Relaxed point defects in MgIn2Se2S2 (R-3m)

Each is one defect in a periodic cell, named by the atoms that it adds and removes. Nearby atoms may have rearranged, and its site needn't be the most stable one. Unless it was free, the lattice is the bulk crystal's, which may come from another functional.

Se in place of one Mg atom (In14Mg6S14Se15, charge -2), loosely relaxed in r2SCAN+rVV10:
49
Lattice="-9.9641 -3.4517 0 -7.9713 6.9033 0 -1.9928 -1.1506 -12.9798" pbc="T T T"
Mg -13.921 -1.046 -12.962
Mg -15.794 2.526 -12.92
Se -19.717 2.345 -12.537
S -7.903 0.372 -11.865
S -13.734 3.562 -11.772
S -11.854 0.145 -11.725
S -15.823 0.21 -11.655
S -4.226 0.188 -11.67
S -9.949 3.531 -11.727
S -9.038 -2.685 -11.158
In -8.264 -0.423 -9.644
In -14.238 3.338 -9.45
In -12.105 -0.062 -9.358
In -16.146 -0.126 -9.308
In -4.289 -0.053 -9.332
In -10.117 3.301 -9.32
In -10.18 -3.518 -9.244
Se -8.149 2.038 -8.22
Se -6.257 -1.271 -8.146
Se -14.084 -1.208 -8.083
Se -12.189 2.246 -8.13
Se -10.203 5.653 -8.146
Se -10.183 -1.174 -7.974
Se -16.116 2.173 -8.022
Se -5.983 3.106 -5.249
Se -13.784 3.482 -5.092
Se -3.925 -0.045 -4.973
Se -9.932 3.319 -5.013
Se -11.807 -0.162 -4.765
Se -8.028 -0.189 -4.781
Se -17.691 3.234 -4.695
In -7.907 2.224 -3.787
In -4.034 2.281 -3.753
In -9.912 5.628 -3.774
In -5.884 -1.247 -3.707
In -11.962 2.239 -3.719
In -9.893 -1.449 -3.39
In -15.478 1.895 -3.401
S -7.899 2.518 -1.394
S -10.251 5.694 -1.444
S -5.994 -1.033 -1.308
S -11.937 2.315 -1.309
S -3.962 2.424 -1.349
S -9.842 -1.087 -0.994
S -15.986 2.727 -0.941
Mg -9.951 3.545 -0.2
Mg -4.008 0.132 -0.137
Mg -7.83 0.279 -0.057
Mg -5.841 3.766 -0.065

Se in place of one Mg atom (In14Mg6S14Se15, charge +1, atomic moments summing to 0.7 μB), relaxed in r2SCAN+rVV10:
49
Lattice="-9.9641 -3.4517 0 -7.9713 6.9033 0 -1.9928 -1.1506 -12.9798" pbc="T T T"
Mg -14.018 -1.083 -12.919
Mg -6.069 -1.127 -12.916
S -9.977 -3.516 -11.786
S -9.9 3.5 -11.799
S -15.983 0.048 -11.724
S -11.957 0.019 -11.721
S -8.061 -0.004 -11.692
S -13.933 3.468 -11.714
S -4.246 0.16 -11.592
In -10.024 -3.442 -9.362
In -9.987 3.51 -9.373
In -15.947 0.023 -9.342
In -11.983 0.019 -9.335
In -7.998 0.014 -9.306
In -13.975 3.489 -9.327
In -4.076 0.073 -9.225
Se -10.009 -1.16 -8.093
Se -15.994 2.336 -8.111
Se -11.959 2.337 -8.115
Se -8.011 2.342 -8.113
Se -10.011 5.782 -8.093
Se -13.973 -1.067 -8.015
Se -6.044 -1.145 -8.012
Se -13.882 3.45 -4.972
Se -5.953 3.371 -4.968
Se -9.917 -3.475 -4.894
Se -11.918 -0.038 -4.876
Se -7.971 -0.034 -4.872
Se -3.935 -0.032 -4.875
Se -9.922 3.465 -4.893
In -15.853 2.233 -3.761
In -5.954 -1.183 -3.658
In -11.93 2.288 -3.679
In -7.947 2.284 -3.652
In -9.944 -1.204 -3.614
In -3.978 2.28 -3.644
In -9.903 5.748 -3.625
S -15.683 2.144 -1.394
S -5.996 -1.164 -1.271
S -11.869 2.308 -1.292
S -7.973 2.285 -1.266
S -3.947 2.256 -1.261
S -10.03 -1.196 -1.187
S -9.953 5.82 -1.201
Mg -13.861 3.431 -0.069
Mg -5.912 3.387 -0.067
Se -9.965 -3.45 -0.005
Mg -7.987 0.007 -0.002
Mg -9.949 3.448 -0.004

Se in place of one Mg atom (In14Mg6S14Se15, charge -1, atomic moments summing to 0.6 μB), loosely relaxed in r2SCAN+rVV10:
49
Lattice="-9.9641 -3.4517 0 -7.9713 6.9033 0 -1.9928 -1.1506 -12.9798" pbc="T T T"
Mg -9.803 -0.902 -12.969
Mg -13.891 -1.083 -12.936
Mg -15.733 2.522 -12.884
Se -19.69 2.382 -12.719
S -7.837 0.334 -11.835
S -9.944 3.547 -11.801
S -13.707 3.563 -11.764
S -11.845 0.1 -11.707
S -4.062 0.082 -11.739
S -15.813 0.184 -11.651
S -9.047 -2.735 -11.113
In -8.252 -0.435 -9.605
In -4.235 -0.088 -9.376
In -14.207 3.333 -9.439
In -10.099 3.301 -9.39
In -16.133 -0.134 -9.295
In -12.087 -0.073 -9.327
In -10.122 -3.498 -9.119
Se -6.211 -1.272 -8.153
Se -8.153 2.042 -8.232
Se -10.175 5.625 -8.159
Se -14.077 -1.254 -8.098
Se -12.147 2.249 -8.138
Se -16.059 2.155 -7.987
Se -10.162 -1.145 -7.912
Se -5.983 3.276 -5.09
Se -4.036 -0.03 -5.006
Se -9.963 3.319 -5.032
Se -13.88 3.435 -4.948
Se -9.883 -3.553 -4.79
Se -11.867 -0.108 -4.818
Se -8.012 -0.141 -4.836
In -10.025 5.636 -3.814
In -11.945 2.248 -3.673
In -7.955 2.23 -3.748
In -4.015 2.254 -3.726
In -5.941 -1.219 -3.647
In -9.939 -1.311 -3.463
In -15.803 2.095 -3.535
S -10.298 5.64 -1.484
S -7.891 2.473 -1.365
S -5.998 -1.041 -1.263
S -11.925 2.269 -1.281
S -3.951 2.437 -1.34
S -9.809 -1.103 -1.057
S -15.86 2.656 -1.044
Mg -9.937 3.505 -0.178
Mg -3.989 0.118 -0.128
Mg -5.831 3.721 -0.03

Se in place of one In atom (In13Mg7S14Se15, charge +1), loosely relaxed in r2SCAN+rVV10:
49
Lattice="-9.9641 -3.4517 0 -7.9713 6.9033 0 -1.9928 -1.1506 -12.9798" pbc="T T T"
Mg -9.968 -1.145 -12.972
Mg -11.808 -4.508 -12.88
Mg -6.134 -1.063 -12.862
Mg -11.959 2.141 -12.882
S -3.989 -0.051 -11.779
S -13.899 3.48 -11.77
S -10.021 3.498 -11.789
S -9.871 -3.417 -11.679
S -11.974 -0.087 -11.668
S -15.94 0.002 -11.737
S -8.05 0.071 -11.663
In -15.947 0.01 -9.353
In -3.994 0.007 -9.384
In -13.95 3.464 -9.371
In -9.981 3.468 -9.392
In -9.951 -3.437 -9.292
In -11.961 -0.01 -9.279
In -7.994 0.023 -9.273
Se -13.982 -1.173 -8.078
Se -5.975 -1.147 -8.094
Se -15.92 2.301 -8.08
Se -11.961 2.323 -8.097
Se -8 2.354 -8.086
Se -9.988 5.756 -8.112
Se -9.971 -1.153 -8.013
Se -9.93 3.34 -4.992
Se -9.931 -3.458 -4.915
Se -11.96 -0.024 -4.92
Se -7.968 -0.022 -4.917
Se -3.966 -0.016 -4.884
Se -5.968 3.424 -4.913
Se -13.933 3.45 -4.909
In -15.914 2.272 -3.652
In -11.937 2.283 -3.669
In -5.997 -1.172 -3.632
In -9.965 -1.149 -3.644
In -7.964 2.276 -3.645
In -3.98 2.313 -3.632
Se -9.966 5.716 -3.564
S -9.984 5.8 -1.437
S -9.968 -1.158 -1.261
S -5.975 -1.142 -1.251
S -15.942 2.321 -1.27
S -11.93 2.296 -1.281
S -7.983 2.305 -1.261
S -4.003 2.292 -1.253
Mg -11.973 -0.014 -0.015
Mg -13.915 3.444 -0.02
Mg -5.993 3.484 -0.011

Mg in place of one S atom (In14Mg8S13Se14, charge +2), loosely relaxed in r2SCAN+rVV10:
49
Lattice="-9.9641 -3.4517 0 -7.9713 6.9033 0 -1.9928 -1.1506 -12.9798" pbc="T T T"
Mg -9.946 -1.105 -12.95
Mg -8.05 2.366 -12.975
Mg -13.999 -1.026 -12.947
Mg -11.936 2.059 -12.85
Mg -6.416 -1.153 -12.668
Mg -19.481 2.351 -12.695
S -3.997 -0.118 -11.885
S -15.994 -0.002 -11.761
S -13.867 3.444 -11.807
S -10.056 3.512 -11.798
S -11.972 -0.153 -11.663
S -9.726 -3.33 -11.618
S -8.137 0.17 -11.599
In -3.988 -0.054 -9.433
In -15.958 -0.025 -9.368
In -13.939 3.404 -9.399
In -9.975 3.421 -9.39
In -11.943 -0.054 -9.26
In -9.913 -3.456 -9.221
In -8.01 0.022 -9.198
Se -5.963 -1.192 -8.157
Se -9.991 5.727 -8.154
Se -13.989 -1.24 -8.15
Se -15.877 2.246 -8.084
Se -11.954 2.285 -8.113
Se -7.998 2.36 -8.061
Se -9.972 -1.172 -7.966
Se -10.011 -3.515 -4.952
Se -3.914 -0.066 -4.957
Se -11.954 0.02 -4.955
Se -7.915 0.041 -4.953
Se -13.946 3.484 -4.908
Se -6.024 3.485 -4.941
Se -9.965 3.55 -4.844
In -9.906 -1.184 -3.851
In -4.039 2.264 -3.854
In -5.919 -1.101 -3.687
In -15.965 2.35 -3.706
In -11.954 2.307 -3.705
In -8.005 2.316 -3.675
In -9.96 5.706 -3.314
S -10.011 -1.237 -1.379
Mg -2.002 0.814 -1.435
S -3.969 2.192 -1.387
S -6.041 -1.152 -1.277
S -15.904 2.284 -1.296
S -11.894 2.322 -1.301
S -7.978 2.299 -1.27
Mg -13.882 3.431 -0.082

Mg in place of one S atom (In14Mg8S13Se14, charge +4), loosely relaxed in r2SCAN+rVV10:
49
Lattice="-9.9641 -3.4517 0 -7.9713 6.9033 0 -1.9928 -1.1506 -12.9798" pbc="T T T"
Mg -11.949 1.813 -12.967
Mg -6.479 -0.929 -12.876
S -15.938 0.03 -11.816
S -13.866 3.479 -11.784
S -9.921 3.596 -11.769
S -12.022 -0.243 -11.67
S -9.65 -3.342 -11.637
S -4.174 0.071 -11.622
S -8.238 0.214 -11.642
Mg -11.92 4.697 -11.402
In -15.926 0.03 -9.441
In -9.905 -3.349 -9.257
In -11.938 -0.013 -9.294
In -8.015 0.006 -9.267
In -14.036 3.4 -9.305
In -9.838 3.358 -9.296
In -4.124 0.186 -9.166
Se -11.946 2.337 -8.165
Se -9.997 5.776 -8.177
Se -6.038 -1.196 -8.077
Se -15.963 2.256 -8.061
Se -7.875 2.324 -8.057
Se -9.989 -1.106 -7.97
Se -13.986 -1.008 -8.005
In -9.974 5.701 -5.268
Se -9.934 3.174 -5.153
Se -9.803 -3.335 -5.096
Se -4.187 0.066 -5.094
Se -13.939 3.443 -4.986
Se -5.978 3.402 -4.963
Se -11.947 -0.038 -4.941
Se -7.977 -0.034 -4.877
In -15.944 2.247 -3.791
In -11.977 2.298 -3.761
In -5.992 -1.213 -3.673
In -7.944 2.283 -3.68
In -3.963 2.281 -3.713
In -9.994 -1.154 -3.637
S -15.889 2.245 -1.391
S -11.92 2.321 -1.367
S -6.023 -1.192 -1.281
S -3.938 2.213 -1.32
S -7.941 2.33 -1.286
S -10.025 -1.203 -1.241
Mg -13.918 3.384 -0.176
Mg -5.875 3.447 -0.17
Mg -12.017 0.04 -0.123
Mg -9.369 -3.242 -0.005
Mg -8.006 0.004 -0.034

Mg in place of one S atom (In14Mg8S13Se14, charge -2), loosely relaxed in r2SCAN+rVV10:
49
Lattice="-9.9641 -3.4517 0 -7.9713 6.9033 0 -1.9928 -1.1506 -12.9798" pbc="T T T"
Mg -9.931 -1.167 -12.956
Mg -7.963 2.263 -12.938
Mg -14.035 -1.151 -12.847
Mg -6.268 -1.137 -12.775
Mg -11.958 1.983 -12.776
Mg -19.542 2.269 -12.833
S -3.891 -0.468 -12.176
S -13.888 3.4 -11.793
S -9.994 3.383 -11.806
S -9.774 -3.402 -11.691
S -15.971 0.037 -11.684
S -12.019 -0.223 -11.548
S -8.073 0.031 -11.547
In -4.509 0.486 -9.676
In -14.028 3.525 -9.369
In -10.032 3.644 -9.407
In -10.058 -3.414 -9.289
In -15.88 -0.092 -9.263
In -12.083 0.011 -9.128
In -7.997 0.041 -9.121
Se -2.306 -0.905 -8.387
Se -16.013 2.314 -8.161
Se -11.97 2.446 -8.166
Se -8.082 2.444 -8.075
Se -6.079 -1.221 -7.964
Se -10.034 -1.148 -8
Se -13.995 -0.768 -7.63
Se -11.832 0.347 -5.34
Se -3.931 -0.269 -5.104
Se -17.883 3.238 -5.018
Se -8.039 -0.074 -4.845
Se -13.903 3.427 -4.836
Se -9.79 3.514 -4.809
Se -5.76 3.237 -4.724
In -10.296 -1.297 -3.875
In -3.416 2.06 -3.848
In -5.934 -1.1 -3.736
In -15.908 2.188 -3.735
In -11.819 2.313 -3.705
In -7.89 2.206 -3.618
In -9.943 5.755 -3.314
Mg -1.968 1.053 -1.587
S -9.865 -1.115 -1.373
S -5.954 -1.163 -1.303
S -15.879 2.23 -1.304
S -11.884 2.237 -1.278
S -4.082 2.262 -1.266
S -7.984 2.258 -1.195
Mg -13.873 3.412 -0.079

Mg in place of one S atom (In14Mg8S13Se14, charge +3, atomic moments summing to 0.5 μB), loosely relaxed in r2SCAN+rVV10:
49
Lattice="-9.9641 -3.4517 0 -7.9713 6.9033 0 -1.9928 -1.1506 -12.9798" pbc="T T T"
Mg -9.92 -1.108 -12.912
Mg -14.009 -1.023 -12.92
Mg -8.066 2.366 -12.93
Mg -11.936 2.021 -12.788
Mg -6.405 -1.169 -12.605
Mg -19.484 2.346 -12.644
S -3.999 -0.142 -11.933
S -16.002 -0.013 -11.751
S -13.863 3.421 -11.782
S -10.069 3.504 -11.776
S -9.719 -3.333 -11.607
S -11.968 -0.197 -11.65
S -8.127 0.172 -11.576
In -3.997 -0.064 -9.459
In -15.969 -0.026 -9.356
In -13.941 3.392 -9.373
In -9.983 3.412 -9.366
In -9.91 -3.458 -9.21
In -11.949 -0.061 -9.245
In -8.01 0.024 -9.173
Se -13.999 -1.259 -8.164
Se -5.955 -1.195 -8.157
Se -10.004 5.733 -8.164
Se -15.884 2.242 -8.066
Se -11.959 2.273 -8.095
Se -9.973 -1.176 -7.956
Se -8.001 2.361 -8.043
Se -9.914 -3.441 -4.989
Se -11.956 0.033 -4.973
Se -4.024 -0.005 -5.003
Se -7.887 0.061 -4.962
Se -6.046 3.514 -4.957
Se -9.957 3.449 -4.897
Se -13.929 3.483 -4.908
In -4.052 2.337 -3.856
In -9.894 -1.098 -3.848
In -9.963 5.775 -3.8
In -15.918 2.337 -3.669
In -11.969 2.298 -3.668
In -5.967 -1.135 -3.644
In -7.966 2.314 -3.635
Mg -2.001 0.866 -1.488
S -9.993 -1.265 -1.4
S -3.977 2.176 -1.41
S -15.927 2.28 -1.276
S -11.895 2.323 -1.279
S -6.01 -1.16 -1.248
S -7.978 2.291 -1.246
Mg -13.886 3.423 -0.042

Mg in place of one Se atom (In14Mg8S14Se13, charge +2), relaxed in r2SCAN+rVV10:
49
Lattice="-9.9641 -3.4517 0 -7.9713 6.9033 0 -1.9928 -1.1506 -12.9798" pbc="T T T"
Mg -11.979 2.29 -12.952
Mg -6.019 -1.159 -12.933
S -9.983 -3.461 -11.752
S -15.922 -0.015 -11.775
S -11.952 0.007 -11.78
S -7.996 0.012 -11.749
S -3.949 -0.003 -11.723
S -13.993 3.438 -11.708
S -9.937 3.491 -11.729
In -10.045 -3.515 -9.381
In -15.932 -0.073 -9.391
In -8.012 0.012 -9.367
In -3.875 -0.046 -9.357
In -11.928 0.058 -9.402
In -9.976 3.635 -9.364
In -14.011 3.47 -9.327
Se -13.873 -1.165 -8.112
Se -10.014 -1.195 -8.102
Se -5.954 -1.095 -8.097
Se -16.018 2.232 -8.096
Se -11.927 2.38 -8.108
Se -8.045 2.358 -8.107
Mg -9.948 5.716 -6.649
Se -11.955 0.036 -5.011
Se -7.969 0.006 -4.988
Se -5.921 3.397 -5.003
Se -13.999 3.471 -5.022
Se -10.052 -3.503 -4.93
Se -3.897 -0.063 -4.924
Se -9.943 3.551 -4.925
In -6.035 -1.191 -3.684
In -9.987 -1.08 -3.71
In -15.92 2.225 -3.727
In -12.04 2.323 -3.724
In -7.88 2.281 -3.685
In -3.92 2.324 -3.678
In -9.973 5.754 -3.432
S -15.954 2.294 -1.351
S -9.966 -1.164 -1.337
S -5.981 -1.149 -1.308
S -11.951 2.324 -1.349
S -7.985 2.343 -1.314
S -3.962 2.262 -1.303
S -9.984 5.749 -1.117
Mg -11.945 0.011 -0.057
Mg -7.979 0.02 -0.061
Mg -9.938 -3.443 -0.037
Mg -13.948 3.435 -0.046
Mg -5.956 3.458 -0.039

Mg in place of one Se atom (In14Mg8S14Se13, charge -2), relaxed in r2SCAN+rVV10:
49
Lattice="-9.9641 -3.4517 0 -7.9713 6.9033 0 -1.9928 -1.1506 -12.9798" pbc="T T T"
Mg -11.946 -4.569 -12.897
Mg -13.957 -1.191 -12.933
Mg -5.975 -1.123 -12.857
Mg -11.936 2.313 -12.851
Mg -8.01 2.35 -12.924
S -9.911 -3.421 -11.846
S -15.958 0.012 -11.745
S -11.958 -0.02 -11.742
S -8 0.006 -11.745
S -13.958 3.438 -11.703
S -3.976 0.03 -11.634
S -9.934 3.483 -11.633
In -10.454 -3.626 -9.447
In -7.931 -0.109 -9.337
In -15.966 0.109 -9.327
In -11.896 0.058 -9.323
In -13.883 3.465 -9.281
In -3.512 0.106 -9.166
In -9.659 3.841 -9.172
Se -5.854 -1.111 -8.161
Se -11.794 2.36 -8.181
Se -16.044 2.461 -8.209
Se -9.966 -1.178 -8.122
Se -13.965 -0.915 -8.073
Se -7.845 2.171 -8.1
Mg -10.242 5.59 -7.035
Se -10.09 -3.545 -4.97
Se -3.939 -0.09 -4.977
Se -12.035 -0.009 -4.959
Se -8.018 -0.043 -4.988
Se -14.004 3.417 -4.993
Se -5.992 3.351 -4.964
Se -9.995 3.468 -4.906
In -10.034 -1.167 -3.733
In -6.026 -1.191 -3.691
In -15.978 2.216 -3.739
In -7.983 2.233 -3.66
In -12.047 2.271 -3.66
In -4.01 2.235 -3.64
In -10.009 5.709 -3.507
S -9.998 -1.155 -1.358
S -15.973 2.293 -1.364
S -5.971 -1.156 -1.312
S -11.952 2.304 -1.284
S -7.984 2.317 -1.278
S -3.997 2.299 -1.261
S -9.971 5.76 -1.163
Mg -7.977 -0.009 -0.026
Mg -13.947 3.445 -0.013

Mg in place of one Se atom (In14Mg8S14Se13, charge -4), loosely relaxed in r2SCAN+rVV10:
49
Lattice="-9.9641 -3.4517 0 -7.9713 6.9033 0 -1.9928 -1.1506 -12.9798" pbc="T T T"
Mg -13.978 -1.207 -12.961
Mg -9.995 -1.225 -12.925
Mg -6.072 -1.104 -12.939
Mg -2.063 -1.133 -12.916
Mg -15.996 2.303 -12.9
Mg -11.97 2.301 -12.949
Mg -8.006 2.307 -12.948
S -4.067 -0.012 -11.764
S -15.963 0.015 -11.715
S -11.98 -0.033 -11.727
S -8.052 0.023 -11.705
S -10.006 3.441 -11.727
S -13.943 3.455 -11.714
S -10.014 -3.473 -11.631
In -3.518 -0.202 -9.299
In -11.999 -0.05 -9.305
In -15.986 0.136 -9.299
In -7.919 0.052 -9.305
In -13.909 3.485 -9.294
In -10.106 3.864 -9.269
In -10.394 -3.469 -9.173
Se -14.057 -1.13 -8.175
Se -5.94 -1.108 -8.156
Se -8.002 2.358 -8.166
Se -9.934 -1.013 -8.059
Se -11.966 2.227 -8.124
Se -15.95 2.45 -8.139
Mg -9.612 5.536 -7.118
Se -3.461 -0.283 -5.661
Se -9.861 -3.512 -4.902
Se -8.018 -0.018 -4.937
Se -9.936 3.343 -4.921
Se -5.933 3.512 -4.913
Se -12.18 -0.119 -4.789
Se -13.848 3.715 -4.766
In -10.029 -1.138 -3.705
In -7.904 2.281 -3.693
In -9.998 5.725 -3.727
In -5.764 -0.668 -3.567
In -4.287 1.822 -3.643
In -12.017 2.234 -3.647
In -15.776 2.367 -3.631
S -10.063 5.747 -1.357
S -9.988 -1.172 -1.314
S -15.989 2.302 -1.258
S -11.965 2.283 -1.257
S -7.988 2.277 -1.301
S -4.024 2.349 -1.267
S -6.06 -1.208 -1.194

Mg in place of one Se atom (In14Mg8S14Se13, charge +1, atomic moments summing to 0.5 μB), relaxed in r2SCAN+rVV10:
49
Lattice="-9.9641 -3.4517 0 -7.9713 6.9033 0 -1.9928 -1.1506 -12.9798" pbc="T T T"
Mg -11.922 -4.56 -12.965
Mg -5.987 -1.131 -12.906
Mg -11.973 2.321 -12.938
S -15.92 0 -11.766
S -11.952 0.026 -11.781
S -7.997 0.04 -11.768
S -9.937 -3.442 -11.747
S -3.952 0.005 -11.65
S -13.979 3.459 -11.72
S -9.932 3.524 -11.723
In -10.043 -3.739 -9.351
In -15.907 -0.109 -9.37
In -11.927 0.028 -9.389
In -8.089 0 -9.381
In -9.911 3.842 -9.352
In -13.968 3.462 -9.33
In -3.895 -0.213 -9.246
Se -10.032 -1.298 -8.161
Se -11.852 2.395 -8.172
Se -13.866 -1.218 -8.129
Se -6.106 -1.125 -8.089
Se -15.878 2.191 -8.091
Se -8.063 2.356 -8.143
Mg -10.005 5.731 -6.771
Se -10.066 -3.503 -4.96
Se -11.96 0.04 -5.004
Se -7.984 0.014 -4.985
Se -5.937 3.391 -5.004
Se -13.995 3.475 -5.02
Se -9.955 3.567 -4.952
Se -3.915 -0.055 -4.936
In -6.04 -1.182 -3.685
In -9.993 -1.093 -3.708
In -15.932 2.231 -3.742
In -12.034 2.333 -3.718
In -7.908 2.293 -3.686
In -3.933 2.323 -3.677
In -9.982 5.76 -3.458
S -15.955 2.313 -1.369
S -9.969 -1.153 -1.332
S -5.967 -1.127 -1.314
S -11.95 2.333 -1.345
S -3.96 2.281 -1.302
S -7.989 2.358 -1.316
S -9.967 5.779 -1.139
Mg -11.945 0.005 -0.014
Mg -7.972 0.02 -0.037
Mg -13.954 3.459 -0.031
Mg -5.961 3.489 -0.026

Mg in place of one Se atom (In14Mg8S14Se13, charge -3, atomic moments summing to 0.6 μB), loosely relaxed in r2SCAN+rVV10:
49
Lattice="-9.9641 -3.4517 0 -7.9713 6.9033 0 -1.9928 -1.1506 -12.9798" pbc="T T T"
Mg -13.951 -1.179 -12.975
Mg -2.029 -1.12 -12.951
Mg -7.971 2.303 -12.978
Mg -9.979 -1.202 -12.914
Mg -6.066 -1.092 -12.931
Mg -15.985 2.321 -12.902
S -4.024 -0.003 -11.751
S -9.997 3.454 -11.784
S -15.934 0.016 -11.717
S -11.965 -0.003 -11.734
S -8.041 0.062 -11.682
S -13.935 3.478 -11.701
S -9.994 -3.469 -11.597
In -10.289 3.881 -9.395
In -3.645 -0.336 -9.321
In -15.934 0.045 -9.312
In -11.988 -0.048 -9.324
In -8.02 0.163 -9.283
In -13.986 3.522 -9.299
In -10.286 -3.567 -9.14
Se -13.982 -1.277 -8.199
Se -8.146 2.561 -8.191
Se -9.952 -1.071 -8.073
Se -6.04 -1.058 -8.143
Se -12.025 2.246 -8.121
Se -15.888 2.33 -8.075
Mg -9.539 5.461 -7.033
Se -3.444 -0.301 -5.664
Se -9.866 -3.522 -4.887
Se -8.02 -0.018 -4.939
Se -9.927 3.348 -4.905
Se -5.916 3.5 -4.908
Se -12.178 -0.118 -4.793
Se -13.853 3.729 -4.763
In -10.03 -1.128 -3.702
In -12.032 2.237 -3.652
In -7.888 2.275 -3.692
In -10.003 5.725 -3.706
In -5.769 -0.667 -3.556
In -4.274 1.813 -3.63
In -15.769 2.359 -3.635
S -9.966 -1.163 -1.308
S -15.96 2.308 -1.258
S -11.957 2.305 -1.261
S -7.972 2.286 -1.305
S -3.99 2.344 -1.256
S -10.06 5.772 -1.343
S -6.053 -1.184 -1.172
Mg -9.973 3.465 -0.007

In in place of one S atom (In15Mg7S13Se14, charge +1), loosely relaxed in r2SCAN+rVV10:
49
Lattice="-9.9641 -3.4517 0 -7.9713 6.9033 0 -1.9928 -1.1506 -12.9798" pbc="T T T"
Mg -9.961 -1.182 -12.972
Mg -11.961 2.066 -12.808
Mg -6.233 -1.16 -12.598
Mg -19.694 2.344 -12.567
S -15.97 -0.049 -11.802
S -11.989 -0.179 -11.696
S -13.908 3.389 -11.75
S -10.033 3.446 -11.717
S -9.8 -3.394 -11.624
S -4.015 -0.064 -11.601
S -8.106 0.088 -11.632
In -15.946 0.036 -9.411
In -13.944 3.476 -9.353
In -11.973 0.016 -9.304
In -9.975 3.486 -9.314
In -9.931 -3.385 -9.219
In -8.001 0.068 -9.23
In -4.018 0.112 -9.207
Se -6.026 -1.156 -8.067
Se -15.906 2.291 -8.096
Se -11.967 2.33 -8.089
Se -7.956 2.391 -8.066
Se -9.965 5.79 -8.067
Se -10 -1.083 -8.005
Se -13.996 -1.02 -8.018
Se -9.669 -3.307 -5.244
Se -4.181 0.121 -5.209
Se -9.938 3.458 -5.022
Se -11.929 0.037 -4.913
Se -7.939 0.083 -4.867
Se -13.884 3.5 -4.876
Se -5.989 3.538 -4.881
In -9.898 5.982 -4.155
In -9.933 -1.175 -3.759
In -3.989 2.291 -3.777
In -5.921 -1.076 -3.67
In -15.935 2.396 -3.673
In -11.884 2.358 -3.678
In -7.992 2.392 -3.658
In -2 -0.173 -1.466
S -3.877 2.06 -1.361
S -10.128 -1.392 -1.342
S -5.975 -1.168 -1.26
S -16.013 2.28 -1.271
S -11.896 2.278 -1.283
S -8.013 2.287 -1.255
Mg -13.923 3.393 -0.085
Mg -12.004 -0.07 -0.016
Mg -6.035 3.45 -0.009

In in place of one S atom (In15Mg7S13Se14, charge +3), loosely relaxed in r2SCAN+rVV10:
49
Lattice="-9.9641 -3.4517 0 -7.9713 6.9033 0 -1.9928 -1.1506 -12.9798" pbc="T T T"
Mg -14.008 -1.06 -12.963
Mg -9.901 -1.085 -12.875
Mg -8.102 2.403 -12.899
Mg -11.944 2.027 -12.798
Mg -6.419 -1.161 -12.58
Mg -19.479 2.366 -12.601
S -4.003 -0.098 -11.884
S -15.999 -0.011 -11.778
S -13.862 3.432 -11.788
S -10.093 3.531 -11.755
S -11.975 -0.192 -11.663
S -9.704 -3.316 -11.593
S -8.123 0.2 -11.559
In -3.996 -0.081 -9.407
In -15.966 -0.036 -9.383
In -13.939 3.386 -9.377
In -11.95 -0.066 -9.259
In -9.977 3.408 -9.344
In -9.901 -3.456 -9.193
In -8.005 0.026 -9.155
Se -14.001 -1.25 -8.162
Se -5.965 -1.214 -8.134
Se -15.875 2.222 -8.075
Se -11.959 2.265 -8.095
Se -9.987 5.726 -8.136
Se -9.977 -1.167 -7.954
Se -7.986 2.364 -8.034
Se -4.026 0.005 -5.056
Se -9.905 -3.423 -5.04
Se -11.951 0.062 -4.99
Se -7.895 0.08 -4.941
Se -13.936 3.509 -4.902
Se -9.951 3.455 -4.908
Se -6.035 3.533 -4.936
In -9.912 -1.098 -3.856
In -4.027 2.332 -3.876
In -9.957 5.783 -3.854
In -11.974 2.32 -3.676
In -15.938 2.374 -3.671
In -5.945 -1.101 -3.647
In -7.961 2.337 -3.626
In -1.99 0.477 -1.562
S -10.078 -1.259 -1.397
S -3.903 2.147 -1.421
S -15.95 2.301 -1.271
S -11.898 2.318 -1.287
S -6.018 -1.145 -1.246
S -7.975 2.299 -1.234
Mg -13.885 3.428 -0.056

In in place of one S atom (In15Mg7S13Se14, charge +2, atomic moments summing to 0.6 μB), loosely relaxed in r2SCAN+rVV10:
49
Lattice="-9.9641 -3.4517 0 -7.9713 6.9033 0 -1.9928 -1.1506 -12.9798" pbc="T T T"
Mg -9.925 -1.137 -12.92
Mg -8.071 2.352 -12.93
Mg -11.957 2.03 -12.799
Mg -6.315 -1.166 -12.59
Mg -19.594 2.343 -12.596
S -15.98 -0.042 -11.785
S -13.884 3.4 -11.772
S -11.984 -0.2 -11.675
S -4.008 -0.099 -11.731
S -10.067 3.475 -11.738
S -9.759 -3.366 -11.616
S -8.109 0.135 -11.599
In -15.951 0 -9.392
In -13.935 3.439 -9.366
In -11.959 -0.025 -9.277
In -4.005 0.034 -9.299
In -9.978 3.456 -9.329
In -9.916 -3.423 -9.212
In -8.001 0.045 -9.193
Se -5.995 -1.182 -8.095
Se -13.996 -1.121 -8.068
Se -15.887 2.263 -8.093
Se -11.961 2.3 -8.094
Se -7.973 2.378 -8.056
Se -9.972 5.761 -8.097
Se -9.986 -1.129 -7.982
Se -4.117 0.068 -5.152
Se -9.788 -3.365 -5.149
Se -11.942 0.063 -4.956
Se -9.946 3.457 -4.966
Se -7.918 0.084 -4.901
Se -13.915 3.511 -4.881
Se -6.015 3.541 -4.903
In -9.941 5.887 -4.048
In -9.929 -1.129 -3.812
In -4.006 2.317 -3.834
In -5.934 -1.081 -3.652
In -11.934 2.347 -3.668
In -15.938 2.39 -3.663
In -7.978 2.367 -3.636
In -1.995 0.192 -1.52
S -10.112 -1.33 -1.378
S -3.868 2.093 -1.404
S -15.978 2.289 -1.263
S -11.902 2.287 -1.278
S -5.985 -1.153 -1.248
S -7.994 2.288 -1.24
Mg -13.903 3.407 -0.062
Mg -12.009 -0.006 -0.001
